Relaxed structures from a DFT study of an O vacancy holding one H in amorphous In-Ga-Zn oxide (In:Ga:Zn = 5:1:6)

They can include metastable forms and reference structures, such as a clean host or a free molecule. Learned potentials proposed many of the starting structures, and made any amorphous part.

A periodic cell (Ga6HIn30O89Zn36, charge +1), relaxed in r2SCAN:
162
Lattice="12.6607 0 0 0 12.6607 0 0 0 12.6607" pbc="T T T"
O 6.853 3.721 0.093
Zn 0.44 7.037 0.092
O 7.459 0.458 0.215
Zn 2.711 2.239 0.181
O 5.723 7.014 0.245
O 2.198 11.961 0.244
O 10.177 3.814 0.318
O 2.891 4.219 0.546
In 3.844 6.076 0.542
O 11.277 8.003 0.534
Zn 6.028 1.914 0.556
In 2.586 9.868 0.631
In 6.158 11.474 0.831
O 6.865 9.506 0.881
In 6.913 5.624 1.257
In 11.72 0.122 1.352
O 3.274 7.892 1.394
O 8.628 6.962 1.545
O 11.996 2.333 1.615
Zn 5.138 8.587 1.648
O 4.412 10.489 1.611
O 11.748 10.582 1.599
Zn 9.711 10.672 1.673
O 0.633 6.652 2.008
Zn 8.166 0.717 2.084
O 2.406 1.831 2.071
Ga 10.339 3.135 2.089
O 4.904 5.17 2.219
Zn 2.404 12.531 2.17
O 5.509 2.418 2.404
O 8.68 2.507 2.39
Zn 7.687 8.466 2.403
O 9.922 12.554 2.375
Zn 11.671 7.817 2.474
O 2.003 10.015 2.616
In 3.524 3.572 2.674
Zn 0.089 4.996 2.739
O 6.511 12.45 2.728
O 0.468 12.593 2.887
O 10.873 4.648 3.025
Zn 9.455 5.966 3.146
Zn 7.176 3.297 3.249
O 7.617 5.184 3.226
In 2.145 7.838 3.206
O 5.976 7.771 3.198
O 8.652 9.96 3.156
In 0.539 2.029 3.435
In 0.204 10.504 3.465
O 1.47 3.948 3.596
Zn 4.032 10.466 3.61
Zn 4.901 6.248 3.849
O 3.466 12.347 3.873
In 5.145 1.005 3.969
O 10.429 7.464 3.979
O 0.237 8.393 4.001
O 2.964 6.055 4.068
Zn 7.39 11.248 4.053
O 11.106 2.116 4.196
In 10.401 0.163 4.505
O 3.608 8.763 4.576
O 11.071 10.759 4.571
O 3.961 2.735 4.705
O 5.776 10.5 4.768
O 8.389 0.066 4.852
O 6.916 2.618 5.038
Zn 5.81 8.584 5.007
In 9.53 9.193 5.001
Zn 10.575 3.783 5.136
Zn 7.688 6.061 5.086
Ga 1.742 5.256 5.179
O 7.776 7.997 5.33
O 0.952 1.251 5.356
O 12.465 5.06 5.412
Zn 2.26 12.367 5.434
In 11.977 7.102 5.54
O 1.235 10.669 5.498
O 9.267 5.124 5.637
O 5.749 5.618 5.618
Zn 5.418 3.662 5.681
Ga 7.529 1.191 6.006
Zn 2.446 2.329 6
O 5.778 0.443 6.057
O 1.383 7.064 6.249
In 2.454 9.021 6.277
In 12.065 10.67 6.516
Zn 5.43 11.219 6.532
O 2.118 4.134 6.602
O 11.167 8.737 6.586
O 8.658 10.333 6.629
O 11.005 12.49 6.628
Zn 12.199 1.355 6.828
O 3.001 0.72 7.044
O 10.891 2.965 7.032
O 5.548 8.188 7.057
O 3.618 10.658 7.13
Zn 7.515 8.855 7.219
Ga 5.319 6.381 7.26
Zn 4.809 1.338 7.534
In 12.629 4.19 7.487
Zn 9.332 5.363 7.538
O 8.347 1.093 7.638
O 5.221 3.286 7.589
O 11.209 5.912 7.887
In 9.223 11.837 7.953
O 0.58 2.278 8.138
Zn 3.396 4.151 8.111
O 3.716 6.06 8.109
O 8.66 7.45 8.107
Zn 1.671 6.767 8.239
O 6.184 10.575 8.258
O 0.479 11.053 8.338
O 2.561 8.505 8.363
In 2.553 11.913 8.511
In 10.709 8.07 8.588
In 9.787 2.362 8.762
O 8.386 4.091 8.768
O 6.209 5.717 8.835
In 4.514 9.34 8.765
Ga 6.502 3.796 9.046
O 1.046 5.113 9.125
O 10.408 10.143 9.143
O 4.862 0.636 9.336
O 0.06 7.812 9.347
O 10.627 0.248 9.38
Ga 11.726 11.452 9.521
Zn 1.654 2.078 9.638
O 3.219 3.306 9.825
In 7.677 6.926 9.847
Zn 4.525 6.482 9.918
In 6.275 11.923 9.858
In 11.851 5.719 10.032
In 1.335 9.304 10.036
O 8.281 11.71 9.973
O 5.633 8.098 10.112
O 3.128 10.48 10.068
O 2.071 0.307 10.245
O 10.915 3.73 10.253
Zn 4.897 2.371 10.395
O 10.259 6.974 10.413
O 8.752 1.984 10.615
Zn 9.126 10.088 10.73
O 12.604 10.83 11.007
In 2.022 4.568 11.117
O 3.208 6.263 11.212
O 8.194 8.521 11.19
In 8.892 3.895 11.335
Zn 3.651 12.328 11.416
In 9.344 0.236 11.48
O 1.192 2.582 11.577
O 8.072 5.769 11.588
O 5.333 11.274 11.579
Zn 0.759 12.57 11.618
O 0.167 5.331 11.883
Zn 6.329 8.652 11.866
O 11.595 0.75 12.038
H 6.345 3.996 11.97
O 4.401 1.522 12.126
In 11.895 3.01 12.087
O 1.198 8.774 12.148
In 9.51 7.257 12.337
O 9.777 10.997 12.36
Zn 11.947 9.76 12.518

A periodic cell (Ga6HIn30O89Zn36, charge +1), relaxed in HSE06:
162
Lattice="12.6607 0 0 0 12.6607 0 0 0 12.6607" pbc="T T T"
O 6.857 3.775 0.123
Zn 0.422 7.054 0.089
O 7.442 0.457 0.22
Zn 2.697 2.274 0.196
O 2.207 11.952 0.242
O 10.189 3.789 0.281
O 5.723 6.976 0.264
O 11.253 8.014 0.536
Zn 6.03 1.946 0.566
O 2.865 4.238 0.587
In 3.835 6.067 0.562
In 2.586 9.871 0.639
In 6.147 11.467 0.828
O 6.839 9.5 0.876
In 6.874 5.62 1.337
In 11.706 0.13 1.364
O 3.268 7.885 1.397
O 8.613 6.931 1.523
O 11.98 2.322 1.63
O 4.408 10.476 1.611
O 11.752 10.598 1.588
Zn 5.128 8.578 1.663
Zn 9.722 10.677 1.671
Ga 10.333 3.154 2.048
O 0.621 6.658 2.004
Zn 8.166 0.713 2.07
O 2.405 1.836 2.083
Zn 2.393 12.538 2.17
O 4.875 5.164 2.252
O 5.527 2.415 2.434
O 8.702 2.497 2.398
Zn 7.69 8.458 2.38
O 9.921 12.55 2.385
Zn 11.666 7.82 2.461
O 1.986 10.011 2.605
In 3.515 3.562 2.696
Zn 0.108 4.982 2.702
O 6.499 12.444 2.717
O 0.462 12.595 2.878
O 10.884 4.636 3.005
Zn 9.467 5.956 3.15
O 8.652 9.947 3.149
O 7.632 5.17 3.246
In 2.13 7.845 3.198
O 5.979 7.751 3.199
Zn 7.212 3.27 3.291
In 0.526 2.019 3.45
In 0.2 10.515 3.457
O 1.452 3.934 3.609
Zn 4.033 10.461 3.612
Zn 4.853 6.259 3.873
O 3.466 12.341 3.871
In 5.126 0.993 3.958
O 10.432 7.468 3.972
O 0.23 8.408 3.976
Zn 7.387 11.248 4.038
O 2.916 6.066 4.068
O 11.135 2.082 4.266
In 10.386 0.152 4.516
O 3.594 8.757 4.566
O 11.071 10.759 4.565
O 3.972 2.728 4.705
O 8.381 0.067 4.846
O 5.779 10.497 4.77
Zn 5.843 8.589 5.001
In 9.536 9.191 4.99
O 6.974 2.664 5.099
Zn 10.577 3.774 5.149
Zn 7.679 6.039 5.1
Ga 1.719 5.255 5.188
O 7.799 7.985 5.321
O 0.975 1.239 5.35
O 12.457 5.086 5.441
Zn 2.269 12.353 5.448
In 11.994 7.129 5.506
O 1.222 10.658 5.492
O 9.279 5.129 5.639
O 5.73 5.625 5.619
Zn 5.427 3.653 5.697
O 5.77 0.464 6.036
Ga 7.527 1.186 6.007
Zn 2.445 2.329 6.008
O 1.373 7.09 6.237
In 2.456 9.027 6.267
In 12.062 10.663 6.506
Zn 5.414 11.232 6.525
O 2.114 4.138 6.601
O 11.173 8.73 6.577
O 8.666 10.323 6.624
O 11.006 12.472 6.629
Zn 12.196 1.363 6.8
O 3.001 0.718 7.064
O 10.888 2.969 7.058
O 5.578 8.194 7.055
O 3.593 10.674 7.104
Zn 7.558 8.814 7.197
Ga 5.315 6.393 7.258
Zn 4.808 1.339 7.548
In 12.625 4.191 7.505
Zn 9.353 5.337 7.542
O 8.356 1.061 7.629
O 5.208 3.291 7.6
O 11.209 5.891 7.938
In 9.22 11.817 7.953
O 0.579 2.282 8.126
Zn 3.39 4.168 8.119
O 3.723 6.072 8.112
O 8.691 7.446 8.133
Zn 1.646 6.79 8.228
O 2.592 8.51 8.339
O 6.137 10.612 8.268
O 0.469 11.069 8.32
In 2.535 11.904 8.507
In 10.742 8.06 8.59
In 4.515 9.348 8.748
In 9.769 2.339 8.75
O 8.387 4.058 8.75
O 6.226 5.728 8.805
Ga 6.505 3.814 9.047
O 1.039 5.123 9.127
O 10.402 10.128 9.133
O 0.101 7.841 9.299
O 10.611 0.223 9.385
O 4.899 0.674 9.357
Ga 11.717 11.432 9.505
Zn 1.652 2.083 9.633
O 3.2 3.324 9.834
In 7.652 6.944 9.826
Zn 4.515 6.488 9.914
In 6.261 11.927 9.868
In 11.848 5.698 10.044
In 1.353 9.305 10.03
O 3.122 10.476 10.034
O 8.261 11.694 9.965
O 5.626 8.098 10.107
O 2.075 0.309 10.236
O 10.92 3.716 10.252
Zn 4.889 2.405 10.409
O 10.365 7.048 10.454
O 8.777 1.975 10.622
Zn 9.119 10.075 10.724
O 12.602 10.814 10.985
In 2.011 4.58 11.119
O 3.234 6.231 11.235
O 8.193 8.501 11.188
In 8.908 3.889 11.304
Zn 3.656 12.391 11.427
In 9.329 0.216 11.458
O 8.126 5.76 11.492
O 1.185 2.605 11.576
O 5.315 11.322 11.588
Zn 0.771 12.534 11.609
O 0.179 5.353 11.874
Zn 6.338 8.596 11.879
H 6.382 4.058 11.989
O 11.616 0.731 12.051
O 4.394 1.568 12.147
In 11.884 2.958 12.061
O 1.214 8.789 12.142
In 9.505 7.236 12.323
O 9.756 11.008 12.349
Zn 11.957 9.757 12.514

A periodic cell (Ga6HIn30O89Zn36, charge +1), relaxed in r2SCAN:
162
Lattice="12.6607 0 0 0 12.6607 0 0 0 12.6607" pbc="T T T"
Zn 0.445 7.064 0.029
O 7.763 0.146 0.195
O 10.097 3.545 0.261
O 5.714 6.957 0.256
O 2.11 12.004 0.282
Zn 2.485 2.349 0.367
O 6.944 3.641 0.533
O 11.277 7.981 0.483
In 3.821 6.037 0.572
In 2.559 9.879 0.61
Zn 5.578 2.361 0.778
O 2.735 4.27 0.763
O 6.859 9.487 0.763
In 6.187 11.469 0.851
In 6.889 5.597 1.322
In 11.74 0.136 1.411
O 3.255 7.886 1.359
O 8.614 6.954 1.572
Zn 5.135 8.562 1.557
O 4.41 10.465 1.574
O 11.709 10.601 1.568
Zn 9.653 10.703 1.602
O 12.011 2.29 1.776
O 0.631 6.59 1.934
Zn 8.163 0.818 1.968
Ga 10.341 3.125 2.037
O 2.474 1.818 2.227
Zn 2.366 12.495 2.197
O 4.875 5.222 2.281
Zn 7.671 8.488 2.337
Zn 11.653 7.74 2.406
O 9.906 12.559 2.373
Zn 0.147 4.896 2.6
O 1.972 9.991 2.599
O 5.467 2.546 2.667
O 6.469 12.571 2.673
O 8.852 2.405 2.761
In 3.447 3.712 2.877
O 10.902 4.616 2.981
O 0.466 12.541 2.954
In 2.122 7.768 3.143
O 8.557 10.028 3.108
Zn 9.446 5.94 3.222
O 5.955 7.855 3.178
O 7.6 5.204 3.291
Zn 7.254 3.301 3.365
In 0.114 10.417 3.413
Zn 4.014 10.396 3.541
In 0.627 1.933 3.574
O 1.4 3.906 3.686
O 3.46 12.279 3.846
Zn 4.883 6.352 3.884
O 10.397 7.517 3.907
O 0.222 8.299 3.931
In 5.024 1.006 3.995
Zn 7.329 11.347 4.011
O 2.936 5.962 4.056
In 10.293 0.162 4.482
O 3.592 8.703 4.539
O 10.971 10.765 4.535
O 11.377 1.975 4.671
O 5.718 10.59 4.757
O 8.301 0.117 4.914
O 3.966 2.775 4.863
In 9.468 9.225 4.941
Zn 10.688 3.819 5.048
Zn 5.851 8.678 4.988
Zn 7.674 6.059 5.127
Ga 1.687 5.247 5.231
O 7.11 2.901 5.268
O 7.751 8.009 5.301
O 12.416 5.02 5.444
O 1.032 10.544 5.394
Zn 2.241 12.119 5.381
O 1.209 1.087 5.467
O 9.415 5.273 5.46
In 11.892 7.059 5.48
Zn 5.448 3.756 5.735
O 5.727 5.748 5.677
O 5.721 0.629 6.071
Ga 7.523 1.32 6.052
In 2.327 9.021 6.141
Zn 2.546 2.269 6.19
O 1.325 7.022 6.208
Zn 5.24 11.384 6.447
O 11.127 8.73 6.506
In 11.938 10.686 6.492
Zn 12.125 1.397 6.618
O 8.549 10.352 6.628
O 10.896 12.502 6.638
O 2.092 4.125 6.657
O 3.279 11.033 6.738
O 10.678 3.219 7.114
O 5.573 8.36 7.095
Zn 7.585 8.761 7.194
Ga 5.313 6.545 7.312
Zn 9.537 5.062 7.355
In 12.608 4.171 7.529
O 3.113 1.157 7.75
O 8.308 1.157 7.709
Zn 4.977 1.533 7.684
O 5.268 3.507 7.677
O 11.248 5.945 7.871
In 9.14 11.865 7.931
O 0.396 2.209 8.097
Zn 3.385 4.303 8.144
O 8.745 7.502 8.063
O 3.711 6.209 8.158
Zn 1.643 6.829 8.213
O 2.486 8.649 8.183
O 5.645 10.967 8.291
O 0.398 11.135 8.271
In 10.761 8.052 8.51
In 2.418 11.937 8.474
O 8.358 4.316 8.788
In 4.392 9.372 8.751
In 9.792 2.417 8.863
O 6.217 5.98 8.912
Ga 6.469 4.081 9.096
O 1.068 5.132 9.117
O 10.41 10.116 9.07
Zn 1.84 2.054 9.323
O 0.092 7.821 9.319
O 10.527 0.216 9.442
H 6.799 1.482 9.395
O 5.869 1.181 9.455
Ga 11.671 11.448 9.487
O 3.221 3.363 9.829
In 8.155 6.515 9.758
O 8.204 11.535 9.931
In 11.838 5.665 10.014
Zn 4.551 6.576 10.028
In 1.287 9.346 10.028
O 3.018 10.538 9.963
In 6.205 11.83 10.034
O 11.074 3.64 10.113
O 2.089 0.378 10.27
O 5.242 8.345 10.288
O 10.28 6.947 10.389
O 8.672 1.909 10.602
Zn 4.954 2.807 10.616
Zn 9.083 9.9 10.621
O 12.597 10.868 10.96
In 1.942 4.525 11.118
O 8.169 8.311 11.066
O 3.213 6.134 11.251
In 9.371 0.079 11.421
O 1.15 2.566 11.624
Zn 0.71 12.629 11.57
Zn 3.509 12.617 11.597
In 8.381 3.586 11.717
O 8.175 5.629 11.673
O 5.132 11.612 11.708
Zn 6.379 8.47 11.799
In 11.813 2.921 11.948
O 0.113 5.335 11.876
O 11.541 0.707 12.076
O 1.192 8.797 12.111
O 4.272 1.801 12.181
O 9.872 10.748 12.24
In 9.502 7.196 12.362
Zn 11.78 9.81 12.445

A periodic cell (Ga6HIn30O89Zn36, charge +1), relaxed in HSE06:
162
Lattice="12.6607 0 0 0 12.6607 0 0 0 12.6607" pbc="T T T"
O 7.781 0.11 0.201
O 10.155 3.543 0.225
O 5.678 6.912 0.322
O 2.135 12.011 0.288
Zn 2.403 2.508 0.463
O 6.921 3.679 0.528
O 11.251 8.007 0.455
In 2.585 9.892 0.597
In 3.763 5.977 0.695
Zn 5.558 2.415 0.839
O 6.836 9.466 0.757
In 6.194 11.446 0.844
O 2.43 4.386 1.168
In 11.73 0.155 1.429
In 6.862 5.593 1.381
O 3.249 7.867 1.37
O 11.697 10.634 1.548
O 8.601 6.934 1.554
Zn 5.125 8.536 1.568
O 4.417 10.444 1.566
Zn 9.646 10.722 1.614
O 12.042 2.278 1.769
O 0.631 6.671 1.885
Zn 8.174 0.811 1.97
Ga 10.405 3.184 2.019
Zn 0.722 4.821 2.206
Zn 2.354 12.507 2.208
O 2.471 1.822 2.268
O 4.854 5.144 2.323
Zn 7.663 8.473 2.33
Zn 11.635 7.668 2.384
O 9.913 12.561 2.393
O 1.953 10.005 2.564
O 8.874 2.441 2.651
O 5.499 2.508 2.73
O 6.476 12.541 2.663
In 3.478 3.634 3.028
O 10.954 4.639 2.971
O 0.458 12.543 2.956
In 2.101 7.816 3.135
O 8.553 10.012 3.107
Zn 9.472 5.899 3.211
O 5.944 7.825 3.194
O 7.597 5.203 3.307
Zn 7.33 3.286 3.407
In 0.1 10.425 3.387
Zn 4.03 10.407 3.535
In 0.595 1.934 3.591
O 1.402 3.875 3.78
O 3.476 12.282 3.845
Zn 4.831 6.349 3.899
O 10.382 7.522 3.898
O 0.201 8.327 3.891
In 5.063 0.959 4.029
O 2.879 6 4.042
Zn 7.338 11.339 4.019
In 10.295 0.151 4.494
O 3.578 8.723 4.523
O 10.971 10.766 4.529
O 11.355 1.966 4.663
O 5.724 10.593 4.776
O 8.305 0.139 4.892
O 4.005 2.731 4.929
Zn 10.761 3.89 4.936
In 9.473 9.227 4.934
Zn 5.862 8.683 4.987
Zn 7.672 6.083 5.12
Ga 1.646 5.253 5.22
O 7.146 2.885 5.293
O 7.757 8.027 5.305
O 9.399 5.26 5.439
In 11.911 7.103 5.414
O 1.021 10.54 5.374
Zn 2.227 12.126 5.365
O 1.191 1.085 5.457
O 12.396 5.065 5.515
O 5.708 5.761 5.691
Zn 5.5 3.757 5.751
O 5.744 0.611 6.095
Ga 7.54 1.302 6.073
In 2.339 9.053 6.127
Zn 2.495 2.276 6.205
O 1.315 7.067 6.169
O 11.132 8.731 6.487
In 11.947 10.683 6.479
Zn 5.225 11.368 6.476
Zn 12.075 1.419 6.606
O 2.099 4.152 6.641
O 8.553 10.374 6.611
O 10.894 12.479 6.644
O 3.259 11.042 6.719
O 10.675 3.184 7.123
O 5.578 8.363 7.12
Zn 7.591 8.783 7.19
Zn 9.554 4.986 7.307
Ga 5.322 6.553 7.337
In 12.573 4.182 7.53
O 3.112 1.108 7.723
O 8.326 1.134 7.72
Zn 4.967 1.543 7.692
O 5.293 3.508 7.677
O 11.195 5.916 7.933
In 9.146 11.851 7.941
O 0.417 2.235 8.035
Zn 3.418 4.317 8.079
O 8.747 7.559 8.089
O 2.504 8.654 8.148
O 3.734 6.217 8.215
Zn 1.613 6.867 8.155
O 5.593 10.944 8.335
O 0.391 11.14 8.27
In 10.764 8.051 8.484
In 2.431 11.907 8.479
O 8.367 4.293 8.768
In 4.39 9.322 8.79
In 9.767 2.423 8.868
O 6.261 5.987 8.904
Ga 6.488 4.085 9.096
O 1.03 5.187 9.062
O 10.385 10.11 9.059
Zn 1.857 1.99 9.233
O 0.088 7.864 9.26
O 10.513 0.19 9.463
O 5.832 1.195 9.474
H 6.747 1.523 9.451
Ga 11.654 11.422 9.479
O 3.175 3.329 9.721
In 8.206 6.492 9.73
O 3.007 10.522 9.936
O 8.158 11.528 9.922
In 11.791 5.667 10.016
In 1.282 9.353 9.998
In 6.168 11.857 10.037
O 11.128 3.615 10.08
Zn 4.592 6.487 10.085
O 2.08 0.377 10.277
O 10.293 6.997 10.397
O 5.108 8.297 10.383
O 8.716 1.925 10.64
Zn 4.887 2.937 10.638
Zn 9.032 9.88 10.595
In 1.874 4.526 10.925
O 12.57 10.818 10.95
O 8.134 8.282 11.056
In 9.338 0.05 11.402
O 3.504 5.654 11.364
O 8.23 5.605 11.62
Zn 0.735 12.528 11.579
Zn 3.506 0.127 11.664
O 1.151 2.673 11.669
O 5.126 11.762 11.736
In 8.39 3.579 11.771
O 0.197 5.457 11.796
Zn 6.362 8.377 11.819
In 11.789 2.81 11.881
O 1.335 8.787 12.039
O 11.578 0.658 12.078
O 4.195 1.993 12.243
O 9.822 10.739 12.221
In 9.48 7.194 12.353
Zn 11.674 9.841 12.429
Zn 0.446 7.16 12.651

A periodic cell (Ga6HIn30O89Zn36, charge +1), relaxed in r2SCAN:
162
Lattice="12.6607 0 0 0 12.6607 0 0 0 12.6607" pbc="T T T"
O 7.754 0.135 0.069
Zn 0.497 7.088 0.082
O 6.726 3.627 0.212
O 10.167 3.733 0.171
Zn 2.275 2.255 0.312
O 5.69 6.969 0.256
O 2.085 11.894 0.289
In 3.81 5.999 0.545
O 11.31 7.978 0.497
Zn 5.449 2.313 0.643
O 2.745 4.178 0.641
In 2.568 9.803 0.671
O 6.895 9.463 0.768
In 6.205 11.441 0.791
In 6.924 5.563 1.172
In 11.74 0.1 1.443
O 3.258 7.83 1.404
O 8.657 6.961 1.601
Zn 5.15 8.526 1.557
O 4.438 10.429 1.555
Zn 9.675 10.639 1.631
O 11.724 10.567 1.58
Zn 8.175 0.793 1.849
O 11.947 2.206 1.817
Ga 10.353 3.17 1.913
O 0.651 6.594 1.977
O 2.36 1.79 2.18
O 4.836 5.161 2.223
Zn 2.385 12.478 2.186
Zn 11.672 7.735 2.434
Zn 7.67 8.451 2.351
O 9.876 12.52 2.368
O 5.415 2.484 2.538
O 8.8 2.453 2.519
Zn 0.139 4.904 2.621
O 6.522 12.544 2.624
O 2.026 9.973 2.656
In 3.427 3.625 2.781
O 10.912 4.587 2.958
O 0.479 12.502 2.973
O 8.567 9.989 3.124
Zn 7.198 3.267 3.216
O 7.538 5.159 3.161
Zn 9.461 5.936 3.214
In 2.15 7.752 3.211
O 5.953 7.827 3.189
In 0.146 10.397 3.423
Zn 4.049 10.393 3.541
In 0.598 1.919 3.56
O 1.413 3.884 3.655
Zn 4.876 6.3 3.806
O 3.521 12.291 3.813
O 10.437 7.525 3.929
In 5.116 1.008 3.994
O 0.251 8.302 3.961
Zn 7.343 11.326 3.967
O 2.941 5.952 4.08
In 10.295 0.123 4.471
O 10.989 10.742 4.518
O 3.642 8.707 4.587
O 11.369 1.948 4.739
O 3.94 2.732 4.784
O 5.748 10.589 4.766
In 9.483 9.2 4.944
O 8.316 0.046 4.961
Zn 10.684 3.815 5.009
Zn 7.585 6.029 4.989
Zn 5.844 8.67 4.987
O 6.929 2.711 5.062
Ga 1.7 5.193 5.222
O 9.376 5.283 5.224
O 7.751 7.966 5.29
Zn 2.308 12.093 5.345
O 1.241 1.046 5.431
O 12.44 5.015 5.418
O 1.081 10.532 5.402
In 11.954 7.076 5.526
Zn 5.374 3.737 5.645
O 5.68 5.729 5.64
Ga 7.508 1.279 6.042
O 5.719 0.587 6.118
Zn 2.571 2.242 6.154
O 1.379 7.05 6.227
In 2.393 9.034 6.204
Zn 12.213 1.282 6.542
O 11.113 8.747 6.517
In 11.977 10.657 6.469
Zn 5.297 11.34 6.482
O 2.081 4.074 6.646
O 10.918 12.456 6.612
O 8.579 10.26 6.704
O 3.311 11.027 6.752
H 7.789 4.449 6.962
O 10.476 3.501 7.103
Zn 9.575 5.399 7.132
O 5.614 8.386 7.13
Zn 7.647 8.624 7.19
Ga 5.29 6.581 7.269
O 5.238 3.467 7.62
In 12.514 4.186 7.55
O 3.073 1.177 7.744
O 8.372 1.192 7.675
Zn 4.986 1.466 7.746
O 11.335 6.106 7.708
In 9.178 11.86 7.915
O 0.247 2.195 8.046
O 8.757 7.208 8.01
Zn 3.36 4.273 8.128
O 3.722 6.174 8.125
Ga 6.851 4.176 8.228
Zn 1.69 6.83 8.201
O 2.586 8.657 8.268
O 0.441 11.057 8.262
O 5.62 11.12 8.374
In 10.743 8.046 8.512
In 2.436 11.946 8.462
In 9.786 2.493 8.817
O 6.252 5.887 8.815
In 4.492 9.458 8.862
O 1.086 5.145 9.062
O 10.394 10.039 9.112
Zn 1.62 2.047 9.343
O 0.1 7.825 9.33
O 10.597 0.122 9.39
O 5.751 1.426 9.531
O 8.185 4.029 9.493
Ga 11.701 11.347 9.466
O 3.091 3.341 9.796
O 11.243 3.759 9.851
In 8.095 6.455 9.855
O 8.242 11.568 9.905
In 11.935 5.785 10.014
Zn 4.553 6.515 9.966
In 1.342 9.312 10.044
O 3.036 10.588 10.042
In 6.314 12.19 10.01
O 5.336 8.236 10.238
O 2.064 0.377 10.255
O 10.239 6.889 10.365
Zn 4.355 2.163 10.529
Zn 9.029 9.893 10.612
O 9.384 1.967 10.856
O 8.168 8.284 11.046
O 12.615 10.788 10.951
In 1.9 4.519 11.147
O 3.247 6.088 11.216
In 9.47 12.635 11.416
O 0.993 2.569 11.522
Zn 3.47 12.223 11.527
In 8.374 3.593 11.643
O 5.244 11.505 11.603
Zn 0.726 12.538 11.575
In 11.576 2.747 11.658
O 8.141 5.681 11.835
Zn 6.381 8.483 11.804
O 0.163 5.447 11.857
O 11.593 0.582 12.087
O 1.257 8.768 12.112
O 4.049 1.522 12.292
O 9.867 10.664 12.257
In 9.541 7.206 12.384
Zn 11.783 9.791 12.447

A periodic cell (Ga6HIn30O89Zn36, charge +1), relaxed in HSE06:
162
Lattice="12.6607 0 0 0 12.6607 0 0 0 12.6607" pbc="T T T"
O 7.78 0.104 0.084
Zn 0.51 7.113 0.081
O 6.74 3.635 0.198
O 10.185 3.679 0.153
Zn 2.27 2.281 0.32
O 5.696 6.943 0.285
O 2.095 11.882 0.286
O 11.309 7.99 0.477
In 3.811 5.982 0.581
Zn 5.449 2.338 0.652
O 2.702 4.196 0.695
In 2.588 9.799 0.678
O 6.882 9.452 0.768
In 6.213 11.425 0.786
In 6.946 5.554 1.164
O 3.267 7.813 1.429
In 11.726 0.108 1.454
O 8.671 6.962 1.586
Zn 5.153 8.511 1.576
O 4.444 10.416 1.553
O 11.711 10.581 1.585
Zn 9.667 10.661 1.645
O 11.944 2.192 1.841
Zn 8.174 0.781 1.861
Ga 10.359 3.161 1.906
O 0.638 6.609 1.976
O 2.347 1.787 2.186
O 4.821 5.13 2.245
Zn 2.373 12.476 2.187
Zn 11.669 7.738 2.423
Zn 7.672 8.443 2.35
O 9.883 12.529 2.394
O 5.417 2.468 2.546
O 8.789 2.465 2.482
Zn 0.158 4.899 2.592
O 2.012 9.981 2.64
O 6.512 12.529 2.617
In 3.416 3.604 2.791
O 10.921 4.584 2.937
O 0.47 12.503 2.968
O 7.541 5.166 3.141
O 8.567 9.981 3.133
Zn 7.209 3.27 3.23
Zn 9.473 5.931 3.216
In 2.142 7.77 3.213
O 5.955 7.822 3.213
In 0.144 10.41 3.419
Zn 4.059 10.399 3.542
In 0.59 1.915 3.562
O 1.406 3.879 3.66
Zn 4.853 6.296 3.806
O 3.523 12.294 3.813
O 10.447 7.529 3.933
O 0.25 8.325 3.942
In 5.106 1.005 3.99
Zn 7.341 11.329 3.97
O 2.912 5.98 4.081
In 10.295 0.116 4.491
O 10.992 10.744 4.523
O 3.621 8.725 4.587
O 11.357 1.94 4.741
O 3.94 2.727 4.784
O 5.751 10.59 4.777
In 9.495 9.202 4.945
O 8.319 0.058 4.954
Zn 10.687 3.822 5.004
Zn 7.57 6.038 4.977
Zn 5.861 8.678 5.001
O 6.938 2.72 5.073
Ga 1.691 5.194 5.21
O 9.354 5.272 5.212
O 7.774 7.974 5.296
Zn 2.294 12.1 5.336
O 1.232 1.056 5.421
O 12.439 5.047 5.418
O 1.071 10.533 5.401
In 11.982 7.11 5.505
O 5.671 5.734 5.646
Zn 5.375 3.73 5.655
Ga 7.51 1.281 6.038
O 5.721 0.599 6.108
Zn 2.554 2.251 6.158
O 1.375 7.085 6.22
In 2.392 9.053 6.203
Zn 12.208 1.287 6.544
O 11.128 8.746 6.518
In 11.978 10.654 6.467
Zn 5.272 11.355 6.482
O 2.081 4.091 6.636
O 10.928 12.446 6.618
O 8.618 10.267 6.718
O 3.29 11.044 6.752
H 7.769 4.415 6.95
O 10.481 3.526 7.107
Zn 9.603 5.436 7.104
O 5.635 8.382 7.137
Zn 7.675 8.627 7.193
Ga 5.296 6.586 7.276
In 12.518 4.203 7.54
O 5.227 3.477 7.631
O 3.058 1.161 7.737
O 8.396 1.197 7.659
Zn 4.966 1.474 7.739
O 11.357 6.111 7.718
In 9.191 11.871 7.926
O 0.253 2.225 8.025
O 8.78 7.199 8.017
Zn 3.338 4.295 8.136
O 3.735 6.186 8.14
Ga 6.838 4.194 8.225
Zn 1.675 6.847 8.188
O 2.599 8.669 8.255
O 0.428 11.05 8.261
O 5.612 11.101 8.37
In 10.77 8.032 8.512
In 2.419 11.942 8.464
In 9.74 2.555 8.803
O 6.272 5.905 8.818
In 4.488 9.455 8.862
O 1.083 5.148 9.052
O 10.39 9.988 9.137
Zn 1.607 2.044 9.345
O 0.12 7.832 9.332
O 10.597 0.057 9.416
O 5.729 1.399 9.521
O 8.166 4.032 9.498
Ga 11.695 11.286 9.475
O 3.069 3.339 9.789
O 11.223 3.76 9.856
In 8.132 6.433 9.851
O 8.219 11.563 9.895
In 11.942 5.775 10.011
Zn 4.561 6.521 9.976
O 3.034 10.598 10.017
In 6.293 12.173 9.993
In 1.368 9.301 10.054
O 2.035 0.37 10.252
O 5.29 8.257 10.268
O 10.257 6.879 10.366
Zn 4.36 2.187 10.516
Zn 9.006 9.887 10.609
O 9.368 1.955 10.82
O 8.17 8.258 11.039
O 12.618 10.743 10.959
In 1.899 4.52 11.149
O 3.32 5.995 11.249
In 9.456 12.628 11.396
O 0.98 2.594 11.527
Zn 3.465 12.259 11.536
In 11.57 2.708 11.621
In 8.391 3.583 11.647
O 5.245 11.56 11.616
Zn 0.72 12.492 11.579
O 0.191 5.484 11.832
O 8.177 5.666 11.828
Zn 6.389 8.437 11.811
O 11.594 0.569 12.099
O 1.362 8.738 12.088
O 4.044 1.572 12.284
O 9.844 10.669 12.253
In 9.55 7.201 12.374
Zn 11.721 9.812 12.448
